Relaxed point defects in Zr3O3N2 (P-1)

Each is one defect in a periodic cell, named by the atoms that it adds and removes. Nearby atoms may have rearranged, and its site needn't be the most stable one. Unless it was free, the lattice is the bulk crystal's, which may come from another functional.

One interstitial He atom (HeN12O18Zr18), relaxed in r2SCAN with the lattice free:
49
Lattice="4.4519 5.5466 5.3118 -7.3695 -0.9665 5.2837 17.1508 4.5776 10.6711" pbc="T T T"
Zr 2.099 1.128 2.37
N 0.121 0.745 3.168
N 2.161 2.459 4.007
O 5.641 3.365 4.871
Zr 0.233 1.816 4.997
Zr 3.519 2.725 5.659
O -6.313 -0.239 5.777
O -1.887 1.194 5.786
N 1.593 2.089 6.645
O 8.337 5.758 7.444
N 3.629 3.805 7.479
N 10.324 3.808 7.501
Zr 1.652 3.423 8.276
Zr 8.351 3.417 8.291
O -0.129 4.337 8.524
O 6.559 4.339 8.505
Zr -1.975 4.207 9.213
Zr 4.713 4.209 9.223
N 1.461 1.524 9.322
Zr 11.415 4.214 9.257
O 4.935 2.367 10.12
O 2.693 3.828 10.15
O 9.385 3.822 10.18
Zr 11.375 7.367 10.337
Zr 2.844 1.77 10.954
He 6.893 3.67 10.975
O 4.844 5.313 11.119
O 11.532 5.316 11.146
O 9.247 6.725 11.106
Zr 2.818 4.923 12.035
N 12.742 7.628 11.982
Zr 9.5 4.929 12.078
Zr 16.183 4.915 12.084
O 14.334 4.773 12.779
O 7.707 4.909 12.907
Zr 5.878 5.742 13.009
Zr 12.565 5.724 13.023
O 5.879 3.356 13.771
N 3.901 5.326 13.797
N 10.605 5.321 13.818
N 12.618 7.058 14.654
O 16.121 7.952 15.514
O 20.515 9.354 15.52
Zr 10.69 6.388 15.638
Zr 13.979 7.313 16.3
O 8.568 5.768 16.452
N 12.06 6.645 17.29
N 14.073 8.39 18.128
Zr 12.114 7.966 18.937
